Relaxed structures from a DFT study of CCN adsorbed on Ru(10-15)

They can include metastable forms and reference structures, such as a clean host or a free molecule. Learned potentials proposed many of the starting structures, and made any amorphous part.

A slab (C2NRu80), relaxed in rev-vdW-DF2 with the first 40 atoms held:
83
Lattice="12.5651 0 0 -1.1695 10.7792 0 0 0 22.5" pbc="T T F"
Ru 6.883 0.747 6
Ru 6.591 3.442 6
Ru 6.299 6.136 6
Ru 6.006 8.831 6
Ru 0.308 0.034 6.134
Ru 0.016 2.728 6.134
Ru -0.276 5.423 6.134
Ru -0.569 8.118 6.134
Ru 4.544 1.856 6.804
Ru 4.252 4.551 6.804
Ru 3.96 7.246 6.804
Ru 3.667 9.941 6.804
Ru 10.535 1.143 6.937
Ru 10.242 3.838 6.937
Ru 9.95 6.533 6.937
Ru 9.657 9.227 6.937
Ru 2.498 0.271 7.607
Ru 2.205 2.966 7.607
Ru 1.913 5.661 7.607
Ru 1.621 8.355 7.607
Ru 8.196 2.252 7.741
Ru 7.903 4.947 7.741
Ru 7.611 7.642 7.741
Ru 7.318 10.337 7.741
Ru 0.159 1.381 8.411
Ru -0.134 4.075 8.411
Ru -0.426 6.77 8.411
Ru -0.718 9.465 8.411
Ru 6.149 0.667 8.544
Ru 5.857 3.362 8.544
Ru 5.564 6.057 8.544
Ru 5.272 8.752 8.544
Ru 10.385 2.49 9.214
Ru 10.092 5.185 9.214
Ru 9.8 7.88 9.214
Ru 9.508 10.574 9.214
Ru 3.81 1.777 9.348
Ru 3.518 4.471 9.348
Ru 3.225 7.166 9.348
Ru 2.933 9.861 9.348
Ru 8.357 0.913 10.029
Ru 8.035 3.599 9.998
Ru 7.774 6.291 10.028
Ru 7.47 8.99 10.008
Ru 1.768 0.191 10.113
Ru 1.477 2.881 10.105
Ru 1.183 5.587 10.104
Ru 0.89 8.275 10.114
Ru 5.997 2.013 10.794
Ru 5.698 4.709 10.796
Ru 5.413 7.414 10.793
Ru 5.119 10.089 10.797
Ru 11.091 9.383 10.936
Ru 11.966 1.315 10.96
Ru 11.707 3.996 10.958
Ru 11.386 6.671 10.96
Ru 3.934 0.413 11.633
Ru 3.631 3.114 11.633
Ru 3.343 5.827 11.636
Ru 3.06 8.52 11.631
Ru 9.04 7.799 11.741
Ru 8.749 10.491 11.74
Ru 9.648 2.362 11.761
Ru 9.345 5.151 11.761
Ru 1.593 1.53 12.331
Ru 1.354 4.238 12.301
Ru 1.006 6.926 12.331
Ru 0.693 9.618 12.319
Ru 7.527 0.784 12.474
Ru 6.932 6.24 12.473
Ru 6.678 8.905 12.474
Ru 7.133 3.502 12.584
Ru 11.315 8.061 13.088
Ru 11.027 10.72 13.088
Ru 5.28 1.919 13.235
Ru 12.043 2.675 13.165
C 8.972 3.699 13.225
Ru 4.984 4.649 13.238
Ru 11.749 5.359 13.166
Ru 4.719 7.335 13.23
Ru 4.434 10.017 13.236
C 10.059 3.816 14.008
N 11.114 3.934 14.665

A slab (C2NRu80), relaxed in rev-vdW-DF2 with the first 40 atoms held:
83
Lattice="12.5651 0 0 -1.1695 10.7792 0 0 0 22.5" pbc="T T F"
Ru 6.883 0.747 6
Ru 6.591 3.442 6
Ru 6.299 6.136 6
Ru 6.006 8.831 6
Ru 0.308 0.034 6.134
Ru 0.016 2.728 6.134
Ru -0.276 5.423 6.134
Ru -0.569 8.118 6.134
Ru 4.544 1.856 6.804
Ru 4.252 4.551 6.804
Ru 3.96 7.246 6.804
Ru 3.667 9.941 6.804
Ru 10.535 1.143 6.937
Ru 10.242 3.838 6.937
Ru 9.95 6.533 6.937
Ru 9.657 9.227 6.937
Ru 2.498 0.271 7.607
Ru 2.205 2.966 7.607
Ru 1.913 5.661 7.607
Ru 1.621 8.355 7.607
Ru 8.196 2.252 7.741
Ru 7.903 4.947 7.741
Ru 7.611 7.642 7.741
Ru 7.318 10.337 7.741
Ru 0.159 1.381 8.411
Ru -0.134 4.075 8.411
Ru -0.426 6.77 8.411
Ru -0.718 9.465 8.411
Ru 6.149 0.667 8.544
Ru 5.857 3.362 8.544
Ru 5.564 6.057 8.544
Ru 5.272 8.752 8.544
Ru 10.385 2.49 9.214
Ru 10.092 5.185 9.214
Ru 9.8 7.88 9.214
Ru 9.508 10.574 9.214
Ru 3.81 1.777 9.348
Ru 3.518 4.471 9.348
Ru 3.225 7.166 9.348
Ru 2.933 9.861 9.348
Ru 8.348 0.902 10.001
Ru 8.05 3.596 10.012
Ru 7.765 6.298 9.997
Ru 7.47 8.986 10.002
Ru 1.771 0.193 10.121
Ru 1.449 2.883 10.102
Ru 1.182 5.586 10.119
Ru 0.892 8.278 10.117
Ru 5.999 2.011 10.805
Ru 5.7 4.711 10.823
Ru 5.418 7.4 10.794
Ru 5.123 10.101 10.792
Ru 11.974 1.297 10.929
Ru 11.673 3.992 10.924
Ru 11.382 6.698 10.927
Ru 11.09 9.383 10.932
Ru 3.654 3.12 11.624
Ru 3.342 5.827 11.631
Ru 3.942 0.418 11.65
Ru 9.311 5.107 11.743
Ru 9.049 7.797 11.736
Ru 3.047 8.502 11.655
Ru 8.751 10.48 11.735
Ru 9.597 2.398 11.765
Ru 0.984 6.925 12.33
Ru 0.698 9.629 12.332
Ru 1.531 1.456 12.411
Ru 1.199 4.325 12.396
Ru 7.576 0.816 12.47
Ru 7.315 3.518 12.462
Ru 7.006 6.237 12.457
Ru 6.677 8.899 12.464
Ru 11.746 2.638 13.081
Ru 11.55 5.36 13.072
Ru 11.305 8.048 13.078
Ru 10.99 10.726 13.08
Ru 4.751 7.299 13.223
Ru 4.456 10.009 13.221
Ru 5.385 1.808 13.314
Ru 5.034 4.709 13.334
C 2.346 3.023 13.381
C 3.575 3.294 13.936
N 4.646 3.114 14.66

A slab (C2NRu80), relaxed in rev-vdW-DF2 with the first 40 atoms held:
83
Lattice="12.5651 0 0 -1.1695 10.7792 0 0 0 22.5" pbc="T T F"
Ru 6.883 0.747 6
Ru 6.591 3.442 6
Ru 6.299 6.136 6
Ru 6.006 8.831 6
Ru 0.308 0.034 6.134
Ru 0.016 2.728 6.134
Ru -0.276 5.423 6.134
Ru -0.569 8.118 6.134
Ru 4.544 1.856 6.804
Ru 4.252 4.551 6.804
Ru 3.96 7.246 6.804
Ru 3.667 9.941 6.804
Ru 10.535 1.143 6.937
Ru 10.242 3.838 6.937
Ru 9.95 6.533 6.937
Ru 9.657 9.227 6.937
Ru 2.498 0.271 7.607
Ru 2.205 2.966 7.607
Ru 1.913 5.661 7.607
Ru 1.621 8.355 7.607
Ru 8.196 2.252 7.741
Ru 7.903 4.947 7.741
Ru 7.611 7.642 7.741
Ru 7.318 10.337 7.741
Ru 0.159 1.381 8.411
Ru -0.134 4.075 8.411
Ru -0.426 6.77 8.411
Ru -0.718 9.465 8.411
Ru 6.149 0.667 8.544
Ru 5.857 3.362 8.544
Ru 5.564 6.057 8.544
Ru 5.272 8.752 8.544
Ru 10.385 2.49 9.214
Ru 10.092 5.185 9.214
Ru 9.8 7.88 9.214
Ru 9.508 10.574 9.214
Ru 3.81 1.777 9.348
Ru 3.518 4.471 9.348
Ru 3.225 7.166 9.348
Ru 2.933 9.861 9.348
Ru 8.327 0.909 10.005
Ru 8.047 3.604 10.012
Ru 7.758 6.299 10.013
Ru 7.461 8.982 10.023
Ru 1.768 0.187 10.116
Ru 1.474 2.892 10.111
Ru 1.189 5.576 10.12
Ru 0.896 8.278 10.113
Ru 5.972 2.035 10.767
Ru 5.719 4.718 10.798
Ru 5.406 7.397 10.788
Ru 5.139 10.102 10.81
Ru 11.385 6.683 10.943
Ru 11.099 9.383 10.943
Ru 11.966 1.3 10.952
Ru 11.684 3.972 10.963
Ru 3.922 0.438 11.639
Ru 3.066 8.501 11.635
Ru 9.629 2.441 11.696
Ru 3.627 3.12 11.657
Ru 9.337 5.102 11.735
Ru 3.345 5.828 11.656
Ru 9.066 7.77 11.736
Ru 8.759 10.48 11.732
Ru 1.588 1.541 12.31
Ru 1.296 4.235 12.328
Ru 0.987 6.925 12.324
Ru 0.719 9.602 12.329
Ru 7.532 0.838 12.539
Ru 7.254 3.518 12.462
Ru 6.972 6.23 12.47
Ru 6.708 8.946 12.591
Ru 11.611 5.346 13.092
Ru 11.332 8.022 13.09
Ru 11.082 10.727 13.133
Ru 5.313 1.945 13.227
Ru 11.852 2.619 13.168
Ru 5.028 4.645 13.228
Ru 4.744 7.343 13.237
Ru 4.374 10.026 13.239
C 7.658 10.458 13.633
C 9.999 0.333 13.872
N 10.941 1.097 14.283

A slab (C2NRu80), relaxed in rev-vdW-DF2 with the first 40 atoms held:
83
Lattice="12.5651 0 0 -1.1695 10.7792 0 0 0 22.5" pbc="T T F"
Ru 6.883 0.747 6
Ru 6.591 3.442 6
Ru 6.299 6.136 6
Ru 6.006 8.831 6
Ru 0.308 0.034 6.134
Ru 0.016 2.728 6.134
Ru -0.276 5.423 6.134
Ru -0.569 8.118 6.134
Ru 4.544 1.856 6.804
Ru 4.252 4.551 6.804
Ru 3.96 7.246 6.804
Ru 3.667 9.941 6.804
Ru 10.535 1.143 6.937
Ru 10.242 3.838 6.937
Ru 9.95 6.533 6.937
Ru 9.657 9.227 6.937
Ru 2.498 0.271 7.607
Ru 2.205 2.966 7.607
Ru 1.913 5.661 7.607
Ru 1.621 8.355 7.607
Ru 8.196 2.252 7.741
Ru 7.903 4.947 7.741
Ru 7.611 7.642 7.741
Ru 7.318 10.337 7.741
Ru 0.159 1.381 8.411
Ru -0.134 4.075 8.411
Ru -0.426 6.77 8.411
Ru -0.718 9.465 8.411
Ru 6.149 0.667 8.544
Ru 5.857 3.362 8.544
Ru 5.564 6.057 8.544
Ru 5.272 8.752 8.544
Ru 10.385 2.49 9.214
Ru 10.092 5.185 9.214
Ru 9.8 7.88 9.214
Ru 9.508 10.574 9.214
Ru 3.81 1.777 9.348
Ru 3.518 4.471 9.348
Ru 3.225 7.166 9.348
Ru 2.933 9.861 9.348
Ru 8.343 0.903 10.008
Ru 8.045 3.6 10.005
Ru 7.758 6.297 10.008
Ru 7.476 8.99 10.01
Ru 1.768 0.186 10.109
Ru 1.478 2.883 10.119
Ru 1.188 5.585 10.118
Ru 0.89 8.28 10.11
Ru 5.998 2.013 10.803
Ru 5.704 4.712 10.804
Ru 5.417 7.41 10.796
Ru 5.125 10.095 10.798
Ru 11.977 1.31 10.948
Ru 11.699 3.996 10.918
Ru 11.396 6.681 10.948
Ru 11.088 9.383 10.943
Ru 3.928 0.427 11.649
Ru 3.627 3.125 11.641
Ru 3.05 8.514 11.635
Ru 9.653 2.406 11.733
Ru 9.362 5.111 11.731
Ru 3.341 5.807 11.657
Ru 9.04 7.794 11.742
Ru 8.746 10.495 11.742
Ru 1.615 1.514 12.323
Ru 1.285 4.229 12.333
Ru 1.03 6.948 12.319
Ru 0.689 9.618 12.326
Ru 7.529 0.783 12.469
Ru 7.22 3.511 12.522
Ru 6.938 6.243 12.468
Ru 6.686 8.906 12.472
Ru 11.88 2.669 13.101
Ru 11.591 5.333 13.102
Ru 11.327 8.037 13.085
Ru 11.028 10.746 13.084
Ru 5.272 1.905 13.24
Ru 4.975 4.661 13.243
Ru 4.723 7.336 13.225
Ru 4.436 10.018 13.228
C 10.131 3.827 13.392
C 8.927 3.7 14.074
N 7.857 3.586 14.637

A slab (C2NRu80), relaxed in rev-vdW-DF2 with the first 40 atoms held:
83
Lattice="12.5651 0 0 -1.1695 10.7792 0 0 0 22.5" pbc="T T F"
Ru 6.883 0.747 6
Ru 6.591 3.442 6
Ru 6.299 6.136 6
Ru 6.006 8.831 6
Ru 0.308 0.034 6.134
Ru 0.016 2.728 6.134
Ru -0.276 5.423 6.134
Ru -0.569 8.118 6.134
Ru 4.544 1.856 6.804
Ru 4.252 4.551 6.804
Ru 3.96 7.246 6.804
Ru 3.667 9.941 6.804
Ru 10.535 1.143 6.937
Ru 10.242 3.838 6.937
Ru 9.95 6.533 6.937
Ru 9.657 9.227 6.937
Ru 2.498 0.271 7.607
Ru 2.205 2.966 7.607
Ru 1.913 5.661 7.607
Ru 1.621 8.355 7.607
Ru 8.196 2.252 7.741
Ru 7.903 4.947 7.741
Ru 7.611 7.642 7.741
Ru 7.318 10.337 7.741
Ru 0.159 1.381 8.411
Ru -0.134 4.075 8.411
Ru -0.426 6.77 8.411
Ru -0.718 9.465 8.411
Ru 6.149 0.667 8.544
Ru 5.857 3.362 8.544
Ru 5.564 6.057 8.544
Ru 5.272 8.752 8.544
Ru 10.385 2.49 9.214
Ru 10.092 5.185 9.214
Ru 9.8 7.88 9.214
Ru 9.508 10.574 9.214
Ru 3.81 1.777 9.348
Ru 3.518 4.471 9.348
Ru 3.225 7.166 9.348
Ru 2.933 9.861 9.348
Ru 8.34 0.897 10.018
Ru 8.046 3.607 10.018
Ru 7.761 6.293 10.011
Ru 7.468 8.992 10.011
Ru 1.769 0.195 10.112
Ru 1.476 2.885 10.114
Ru 1.184 5.58 10.112
Ru 0.898 8.276 10.112
Ru 6.012 2.018 10.806
Ru 5.689 4.723 10.771
Ru 5.423 7.406 10.796
Ru 5.109 10.082 10.773
Ru 11.388 6.688 10.935
Ru 11.093 9.383 10.935
Ru 11.973 1.312 10.964
Ru 11.681 3.982 10.964
Ru 3.936 0.416 11.635
Ru 3.642 3.129 11.638
Ru 9.353 5.136 11.725
Ru 3.348 5.817 11.651
Ru 9.04 7.797 11.738
Ru 3.054 8.514 11.654
Ru 8.775 10.464 11.724
Ru 9.628 2.406 11.764
Ru 1.599 1.528 12.332
Ru 1.305 4.238 12.331
Ru 1.006 6.916 12.317
Ru 0.703 9.627 12.318
Ru 6.972 6.198 12.463
Ru 6.677 8.918 12.463
Ru 7.557 0.822 12.555
Ru 7.266 3.518 12.556
Ru 11.976 2.663 13.149
Ru 11.617 5.391 13.095
Ru 11.309 8.043 13.083
Ru 11.04 10.7 13.095
Ru 5.256 1.933 13.24
Ru 5.028 4.633 13.227
Ru 4.744 7.332 13.229
Ru 4.444 10.029 13.229
C 8.497 2.287 13.621
C 9.705 2.417 14.209
N 10.8 2.536 14.759
